Relaxed structures from a DFT study of gaseous MoCl(NH2); name: amidochloromolybdenum

They can include metastable forms and fragments. An ion may have rearranged or come apart. Learned potentials proposed many of the starting structures.

The neutral form of MoCl(NH2) (1 Cl, 2 H, 1 Mo and 1 N atoms, quintet), relaxed in ωB97X-D3(BJ):
5
pbc="F F F"
Mo 0.167 -0.637 -0.887
Cl 1.57 0.096 -2.56
N -0.507 -0.033 0.826
H -1.252 0.646 0.933
H 0.022 -0.072 1.689

The cation of MoCl(NH2) (1 Cl, 2 H, 1 Mo and 1 N atoms, charge +1, quartet), relaxed in ωB97X-D3(BJ):
5
pbc="F F F"
Mo -0.319 -0.393 -1.076
Cl 1.621 -0.423 -2.089
N -0.398 0.16 0.687
H -1.28 0.187 1.205
H 0.375 0.469 1.274

The anion of MoCl(NH2) (1 Cl, 2 H, 1 Mo and 1 N atoms, charge -1, sextet), relaxed in ωB97X-D3(BJ):
5
pbc="F F F"
Mo 0.498 -0.087 -0.849
Cl 1.719 -0.26 -3.006
N -0.655 0.17 0.894
H -0.349 0.753 1.666
H -1.213 -0.576 1.295
